Relaxed structures from a DFT study of interstitial B at the 30° Shockley partial in Si (Fd-3m)

They can include metastable forms and reference structures, such as a clean host or a free molecule. Learned potentials proposed many of the starting structures, and made any amorphous part.

The defect in the perfect supercell (BSi576, charge -1), relaxed in r2SCAN:
577
Lattice="20.0042 -18.8602 0 20.0042 18.8602 0 0 0 15.3993" pbc="T T T"
Si 20.001 -18.857 0.002
Si 20.006 -16.501 0.003
Si 22.229 -15.713 0.002
Si 15.561 -13.362 0.004
Si 22.233 -13.356 0.003
Si 17.783 -12.575 0.004
Si 24.456 -12.566 0.001
Si 11.116 -10.215 0.003
Si 17.785 -10.217 0.005
Si 24.46 -10.209 0.007
Si 13.338 -9.43 0.004
Si 20.008 -9.432 0.006
Si 26.681 -9.421 -0.001
Si 13.337 -7.072 0.003
Si 20.005 -7.074 0.007
Si 8.891 -6.283 0.002
Si 15.56 -6.286 0.004
Si 22.225 -6.286 0.014
Si 8.891 -3.925 0.001
Si 15.559 -3.929 0.002
Si 22.227 -3.929 0.01
Si 28.883 -3.901 0.049
Si 35.557 -3.914 -0.002
Si 4.444 -3.138 0.001
Si 11.114 -3.139 0.002
Si 17.783 -3.145 0.004
Si 24.448 -3.141 0.017
Si 31.107 -3.113 0.024
Si 4.447 -0.78 0.002
Si 11.114 -0.78 0
Si 17.783 -0.788 -0.001
Si 24.45 -0.784 0.011
Si 31.102 -0.767 0.035
Si 37.783 -0.783 0.004
Si 6.67 0.01 0.001
Si 20.005 0.001 0.003
Si 26.672 0.004 0.016
Si 33.331 -0.004 0.01
Si 6.674 2.369 0
Si 26.673 2.361 0.008
Si 33.34 2.353 0.007
Si 22.228 3.146 0.002
Si 28.896 3.145 0.01
Si 35.562 3.141 0.005
Si 28.897 5.502 0.005
Si 24.451 6.29 0.001
Si 31.12 6.287 0.005
Si 26.674 9.433 0.001
Si 26.673 11.791 0
Si 13.164 11.989 0.028
Si 22.224 14.935 0
Si 17.776 15.723 0.001
Si 26.609 -7.069 0.056
Si 28.794 -6.251 0.113
Si 14.418 8.706 1.83
Si 18.892 -15.717 1.929
Si 18.896 -13.359 1.929
Si 25.566 -13.352 1.927
Si 14.449 -12.574 1.93
Si 21.119 -12.572 1.929
Si 14.45 -10.217 1.929
Si 21.119 -10.215 1.932
Si 27.785 -10.204 1.928
Si 10.005 -9.428 1.927
Si 16.673 -9.431 1.93
Si 23.34 -9.427 1.933
Si 30.006 -9.42 1.92
Si 10.005 -7.07 1.926
Si 16.671 -7.073 1.93
Si 12.227 -6.284 1.928
Si 18.894 -6.291 1.932
Si 5.557 -3.925 1.925
Si 12.226 -3.926 1.926
Si 18.895 -3.935 1.928
Si 25.551 -3.922 1.95
Si 7.78 -3.137 1.925
Si 14.448 -3.141 1.926
Si 21.116 -3.144 1.934
Si 34.439 -3.143 1.932
Si 1.108 -0.784 1.926
Si 7.781 -0.778 1.925
Si 14.448 -0.783 1.922
Si 21.117 -0.787 1.928
Si 34.445 -0.787 1.935
Si 3.332 0.003 1.926
Si 10.004 0.011 1.923
Si 16.672 0 1.921
Si 23.339 0.001 1.935
Si 36.669 -0.001 1.93
Si 3.336 2.361 1.927
Si 10.005 2.37 1.921
Si 16.672 2.358 1.913
Si 23.341 2.359 1.927
Si 30.002 2.369 1.944
Si 36.674 2.357 1.93
Si 18.894 3.146 1.92
Si 25.563 3.147 1.933
Si 32.229 3.143 1.933
Si 5.559 3.15 1.926
Si 12.228 3.161 1.916
Si 12.228 5.522 1.908
Si 18.893 5.504 1.912
Si 25.564 5.504 1.926
Si 32.231 5.5 1.931
Si 7.784 6.299 1.923
Si 14.441 6.333 1.886
Si 21.116 6.289 1.919
Si 27.787 6.289 1.93
Si 21.115 8.648 1.913
Si 27.787 8.646 1.925
Si 16.652 9.44 1.901
Si 23.338 9.434 1.92
Si 16.618 11.797 1.887
Si 23.337 11.792 1.92
Si 18.857 12.575 1.904
Si 25.561 12.577 1.924
Si 18.885 14.933 1.922
Si 21.11 15.718 1.924
Si 23.311 -7.07 1.956
Si 29.969 -7.061 1.984
Si 25.52 -6.28 1.974
Si 32.178 -6.249 2.023
Si 32.202 -3.898 1.957
Si 27.769 -3.122 1.96
Si 27.774 -0.769 1.952
Si 29.996 0.018 1.955
Si 8.894 -6.283 3.85
Si 4.444 -3.14 3.85
Si 11.114 -0.78 3.848
Si 17.787 -0.797 3.841
Si 13.337 0.006 3.845
Si 13.338 2.365 3.839
Si 20.008 2.356 3.843
Si 22.23 3.144 3.85
Si 8.893 3.152 3.848
Si 15.559 3.154 3.829
Si 8.895 5.51 3.847
Si 15.553 5.517 3.808
Si 22.232 5.501 3.842
Si 11.117 6.297 3.839
Si 17.779 6.294 3.832
Si 24.453 6.29 3.849
Si 24.455 8.647 3.843
Si 11.116 8.655 3.839
Si 17.777 8.653 3.822
Si 13.341 9.433 3.803
Si 20.001 9.433 3.835
Si 26.677 9.433 3.849
Si 19.987 11.791 3.828
Si 26.677 11.791 3.846
Si 15.55 12.576 3.842
Si 22.216 12.576 3.839
Si 22.224 14.933 3.848
Si 20.005 -16.502 3.854
Si 22.228 -15.714 3.853
Si 15.561 -13.36 3.856
Si 22.23 -13.357 3.854
Si 17.784 -12.574 3.855
Si 24.453 -12.569 3.853
Si 11.116 -10.215 3.853
Si 17.783 -10.216 3.856
Si 24.451 -10.212 3.859
Si 13.338 -9.43 3.854
Si 20.006 -9.431 3.858
Si 26.673 -9.425 3.859
Si 13.337 -7.072 3.854
Si 19.994 -7.074 3.866
Si 26.656 -7.067 3.884
Si 15.56 -6.287 3.855
Si 22.21 -6.285 3.877
Si 28.875 -6.279 3.906
Si 8.892 -3.925 3.85
Si 15.559 -3.93 3.851
Si 22.222 -3.927 3.865
Si 28.887 -3.92 3.878
Si 35.556 -3.927 3.853
Si 17.784 -3.151 3.85
Si 11.114 -3.138 3.85
Si 24.443 -3.138 3.872
Si 31.108 -3.126 3.887
Si 4.445 -0.782 3.851
Si 24.446 -0.781 3.865
Si 31.11 -0.772 3.878
Si 37.783 -0.786 3.854
Si -0.002 0.001 3.853
Si 6.668 0.006 3.85
Si 20.006 -0.002 3.851
Si 26.667 0.011 3.874
Si 33.337 0.001 3.862
Si 6.671 2.364 3.85
Si 26.67 2.366 3.864
Si 33.34 2.358 3.86
Si 35.563 3.143 3.856
Si 28.893 3.153 3.868
Si 28.895 5.508 3.86
Si 31.12 6.288 3.856
Si 13.331 11.787 3.878
Si 17.776 15.716 3.85
Si 16.68 2.338 5.742
Si 14.455 6.28 5.745
Si 14.451 8.639 5.723
Si 18.893 -15.717 5.78
Si 18.896 -13.359 5.78
Si 25.565 -13.354 5.778
Si 14.449 -12.574 5.781
Si 21.119 -12.572 5.78
Si 14.449 -10.216 5.78
Si 21.119 -10.215 5.783
Si 27.788 -10.209 5.782
Si 10.004 -9.428 5.778
Si 16.672 -9.43 5.781
Si 23.341 -9.428 5.786
Si 10.002 -7.07 5.777
Si 16.668 -7.073 5.785
Si 23.335 -7.07 5.797
Si 30.003 -7.069 5.818
Si 12.224 -6.285 5.778
Si 18.89 -6.288 5.791
Si 25.557 -6.283 5.81
Si 32.227 -6.289 5.786
Si 5.557 -3.925 5.774
Si 12.224 -3.927 5.775
Si 18.892 -3.931 5.781
Si 25.559 -3.926 5.796
Si 32.226 -3.93 5.801
Si 7.779 -3.139 5.775
Si 14.447 -3.143 5.775
Si 21.113 -3.142 5.787
Si 27.782 -3.14 5.804
Si 34.449 -3.146 5.784
Si 1.11 -0.785 5.777
Si 7.78 -0.781 5.775
Si 14.448 -0.786 5.769
Si 21.115 -0.785 5.781
Si 27.781 -0.781 5.796
Si 34.449 -0.788 5.786
Si 3.333 0.003 5.777
Si 10.003 0.005 5.774
Si 16.676 -0.014 5.76
Si 23.337 0.003 5.788
Si 30.004 0.006 5.804
Si 36.672 -0.002 5.781
Si 3.336 2.361 5.778
Si 10.004 2.363 5.772
Si 23.338 2.361 5.779
Si 30.005 2.362 5.792
Si 36.675 2.356 5.781
Si 5.559 3.148 5.777
Si 12.228 3.147 5.766
Si 18.897 3.14 5.763
Si 32.229 3.144 5.786
Si 25.56 3.151 5.785
Si 12.229 5.504 5.762
Si 18.899 5.499 5.752
Si 25.562 5.507 5.778
Si 32.23 5.501 5.782
Si 7.784 6.293 5.776
Si 21.121 6.287 5.763
Si 27.785 6.29 5.784
Si 21.125 8.645 5.754
Si 27.786 8.648 5.778
Si 10.008 9.434 5.772
Si 16.674 9.428 5.753
Si 23.345 9.433 5.766
Si 16.672 11.787 5.76
Si 23.343 11.791 5.759
Si 18.895 12.572 5.764
Si 25.564 12.577 5.768
Si 18.891 14.93 5.773
Si 21.113 15.718 5.774
Si 15.589 5.441 7.636
Si 20.006 -16.502 7.704
Si 22.229 -15.715 7.704
Si 15.561 -13.361 7.706
Si 22.232 -13.357 7.705
Si 17.784 -12.574 7.706
Si 24.455 -12.569 7.705
Si 11.114 -10.215 7.704
Si 17.784 -10.216 7.706
Si 24.457 -10.211 7.71
Si 13.337 -9.43 7.705
Si 20.008 -9.43 7.709
Si 26.681 -9.426 7.714
Si 13.334 -7.072 7.704
Si 20.01 -7.072 7.714
Si 26.679 -7.068 7.733
Si 8.889 -6.284 7.701
Si 15.555 -6.286 7.707
Si 22.235 -6.286 7.725
Si 8.889 -3.926 7.701
Si 15.557 -3.928 7.702
Si 22.227 -3.928 7.713
Si 28.897 -3.928 7.728
Si 35.562 -3.935 7.705
Si 31.123 -3.151 7.735
Si 4.445 -3.14 7.7
Si 11.112 -3.141 7.701
Si 17.781 -3.144 7.704
Si 24.45 -3.142 7.721
Si 4.446 -0.782 7.702
Si 11.113 -0.784 7.699
Si 17.782 -0.787 7.696
Si 24.45 -0.784 7.713
Si 31.118 -0.792 7.725
Si 37.784 -0.789 7.705
Si -0.002 0 7.703
Si 6.668 0.005 7.701
Si 13.336 -0.002 7.695
Si 20.003 0.001 7.703
Si 26.672 0.006 7.718
Si 33.34 -0.004 7.714
Si 6.67 2.363 7.702
Si 13.339 2.353 7.689
Si 20.005 2.359 7.694
Si 26.672 2.362 7.71
Si 33.341 2.354 7.71
Si 8.893 3.149 7.699
Si 15.576 3.101 7.665
Si 22.227 3.147 7.701
Si 28.897 3.141 7.719
Si 35.563 3.141 7.707
Si 8.896 5.507 7.701
Si 22.228 5.504 7.694
Si 28.897 5.5 7.71
Si 11.121 6.288 7.691
Si 17.794 6.275 7.677
Si 24.45 6.292 7.701
Si 31.119 6.287 7.707
Si 11.122 8.645 7.69
Si 17.805 8.634 7.666
Si 24.452 8.649 7.696
Si 13.351 9.41 7.651
Si 20.022 9.426 7.678
Si 26.674 9.435 7.701
Si 13.342 11.773 7.682
Si 20.032 11.784 7.673
Si 26.669 11.792 7.699
Si 15.565 12.567 7.69
Si 22.244 12.575 7.686
Si 22.227 14.933 7.699
Si 17.78 15.713 7.701
Si 28.903 -6.286 7.754
Si 14.524 8.509 9.481
Si 18.893 -15.717 9.63
Si 18.897 -13.359 9.63
Si 25.569 -13.353 9.63
Si 14.448 -12.575 9.631
Si 21.121 -12.571 9.631
Si 14.449 -10.217 9.63
Si 21.123 -10.213 9.633
Si 27.796 -10.207 9.639
Si 10.003 -9.428 9.628
Si 16.671 -9.431 9.631
Si 23.347 -9.426 9.637
Si 10 -7.07 9.627
Si 16.669 -7.073 9.63
Si 12.223 -6.285 9.628
Si 18.892 -6.287 9.634
Si 32.237 -6.297 9.585
Si 5.555 -3.926 9.626
Si 12.224 -3.927 9.626
Si 18.893 -3.929 9.63
Si 25.566 -3.927 9.645
Si 34.451 -3.154 9.635
Si 7.778 -3.14 9.626
Si 14.447 -3.142 9.627
Si 21.115 -3.142 9.635
Si 27.785 -3.136 9.649
Si 1.11 -0.786 9.628
Si 7.779 -0.782 9.626
Si 14.447 -0.784 9.623
Si 21.115 -0.784 9.629
Si 27.784 -0.782 9.642
Si 34.449 -0.795 9.639
Si 3.333 0.003 9.627
Si 10.002 0.003 9.625
Si 16.672 -0.004 9.622
Si 23.338 0.003 9.635
Si 36.671 -0.005 9.632
Si 30.01 2.344 9.643
Si 3.337 2.361 9.629
Si 10.003 2.361 9.624
Si 16.674 2.351 9.613
Si 23.338 2.36 9.628
Si 36.675 2.354 9.632
Si 5.56 3.15 9.628
Si 12.227 3.141 9.616
Si 18.895 3.142 9.619
Si 25.561 3.147 9.633
Si 32.23 3.139 9.636
Si 12.235 5.495 9.61
Si 18.897 5.499 9.612
Si 25.561 5.505 9.627
Si 32.23 5.498 9.632
Si 14.487 6.188 9.552
Si 7.787 6.296 9.629
Si 21.118 6.288 9.619
Si 27.784 6.291 9.631
Si 21.121 8.646 9.613
Si 27.784 8.648 9.627
Si 10.019 9.428 9.623
Si 16.699 9.408 9.585
Si 23.341 9.433 9.62
Si 16.725 11.772 9.582
Si 23.338 11.791 9.623
Si 18.931 12.565 9.593
Si 25.56 12.577 9.626
Si 18.892 14.924 9.624
Si 21.113 15.717 9.625
Si 23.358 -7.068 9.65
Si 30.017 -7.073 9.687
Si 25.59 -6.284 9.671
Si 32.231 -3.941 9.667
Si 30.015 -0.019 9.661
Si 13.583 11.592 11.204
Si 13.441 9.277 11.363
Si 17.783 -0.787 11.549
Si 13.337 0.004 11.548
Si 13.338 2.362 11.545
Si 20.005 2.358 11.547
Si 15.565 3.137 11.539
Si 15.567 5.491 11.526
Si 22.228 5.504 11.546
Si 11.125 6.299 11.536
Si 17.786 6.286 11.536
Si 17.79 8.643 11.528
Si 24.45 8.648 11.548
Si 11.158 8.66 11.53
Si 20.009 9.431 11.537
Si 20 11.788 11.545
Si 15.657 12.568 11.504
Si 22.223 12.575 11.549
Si 20.006 -16.503 11.555
Si 22.229 -15.713 11.554
Si 15.56 -13.364 11.555
Si 22.236 -13.355 11.555
Si 17.782 -12.575 11.555
Si 24.46 -12.563 11.556
Si 11.115 -10.215 11.553
Si 17.784 -10.217 11.555
Si 24.467 -10.205 11.559
Si 13.337 -9.429 11.554
Si 20.007 -9.43 11.556
Si 26.692 -9.419 11.572
Si 13.335 -7.072 11.553
Si 20.005 -7.073 11.557
Si 26.723 -7.063 11.602
Si 8.89 -6.283 11.552
Si 15.558 -6.286 11.554
Si 22.227 -6.286 11.564
Si 28.956 -6.263 11.649
Si 8.89 -3.925 11.551
Si 15.559 -3.928 11.552
Si 22.228 -3.928 11.56
Si 28.899 -3.917 11.57
Si 35.548 -3.94 11.564
Si 31.139 -3.197 11.624
Si 4.444 -3.139 11.551
Si 11.113 -3.139 11.552
Si 17.782 -3.144 11.554
Si 24.451 -3.142 11.567
Si 4.446 -0.781 11.552
Si 11.114 -0.782 11.55
Si 24.45 -0.784 11.561
Si 31.125 -0.827 11.588
Si 37.781 -0.794 11.556
Si 6.669 0.007 11.552
Si 20.005 0.001 11.553
Si 26.673 0.003 11.566
Si 33.335 -0.012 11.566
Si 33.339 2.347 11.56
Si 6.673 2.366 11.552
Si 26.672 2.36 11.558
Si 22.227 3.146 11.552
Si 28.896 3.144 11.56
Si 35.561 3.138 11.556
Si 8.895 3.155 11.55
Si 8.901 5.515 11.553
Si 28.896 5.502 11.555
Si 24.45 6.291 11.551
Si 31.119 6.287 11.555
Si 26.673 9.434 11.551
Si 26.672 11.791 11.551
Si 22.225 14.933 11.55
Si 17.77 15.707 11.551
Si 20 18.859 11.554
Si 12.428 11.184 13.155
Si 14.452 8.651 13.412
Si 16.672 9.427 13.45
Si 18.886 -15.725 13.478
Si 18.893 -13.365 13.479
Si 25.586 -13.335 13.477
Si 14.449 -12.574 13.479
Si 21.117 -12.575 13.479
Si 14.45 -10.217 13.478
Si 21.121 -10.217 13.48
Si 27.857 -10.151 13.48
Si 10.004 -9.428 13.478
Si 16.672 -9.43 13.479
Si 23.344 -9.428 13.483
Si 30.119 -9.277 13.456
Si 10.002 -7.07 13.477
Si 16.671 -7.073 13.479
Si 23.339 -7.07 13.488
Si 12.225 -6.284 13.478
Si 18.893 -6.288 13.482
Si 25.559 -6.283 13.501
Si 5.556 -3.925 13.476
Si 12.225 -3.927 13.476
Si 18.894 -3.93 13.479
Si 25.563 -3.926 13.494
Si 34.386 -3.203 13.487
Si 7.779 -3.138 13.476
Si 14.447 -3.141 13.476
Si 21.116 -3.143 13.483
Si 27.785 -3.142 13.502
Si 1.112 -0.783 13.477
Si 7.781 -0.78 13.476
Si 14.448 -0.783 13.473
Si 21.116 -0.785 13.479
Si 27.783 -0.785 13.493
Si 34.425 -0.832 13.486
Si 3.335 0.007 13.477
Si 10.003 0.008 13.475
Si 16.672 -0.001 13.474
Si 23.339 0.002 13.484
Si 30.007 -0.001 13.495
Si 36.651 -0.024 13.48
Si 36.666 2.34 13.479
Si 3.342 2.367 13.477
Si 10.006 2.367 13.474
Si 16.672 2.356 13.468
Si 23.339 2.36 13.477
Si 30.006 2.356 13.484
Si 18.894 3.145 13.471
Si 25.561 3.147 13.482
Si 32.229 3.141 13.483
Si 5.566 3.162 13.476
Si 12.228 3.156 13.469
Si 12.23 5.515 13.465
Si 18.893 5.503 13.465
Si 25.562 5.504 13.476
Si 32.231 5.499 13.48
Si 7.804 6.338 13.475
Si 14.457 6.292 13.451
Si 21.116 6.289 13.47
Si 27.785 6.289 13.479
Si 21.116 8.647 13.467
Si 27.785 8.647 13.476
Si 23.338 9.433 13.472
Si 16.65 11.787 13.482
Si 23.337 11.791 13.473
Si 18.879 12.573 13.474
Si 25.559 12.577 13.475
Si 18.887 14.931 13.476
Si 21.111 15.719 13.475
Si 32.174 -4.088 13.572
Si 30.054 -6.873 13.677
B 31.895 -6.02 14.009
Si 13.292 9.579 15.263
Si 13.337 0.006 15.397
Si 13.337 2.365 15.393
Si 20.006 2.359 15.396
Si 15.56 3.149 15.389
Si 8.896 3.163 15.396
Si 8.901 5.524 15.394
Si 15.558 5.508 15.38
Si 22.228 5.503 15.395
Si 11.12 6.323 15.387
Si 17.78 6.292 15.387
Si 24.451 8.648 15.397
Si 11.12 8.686 15.378
Si 17.775 8.65 15.383
Si 20 9.433 15.389
Si 19.997 11.791 15.393
Si 15.468 12.601 15.372
Si 22.222 12.577 15.397
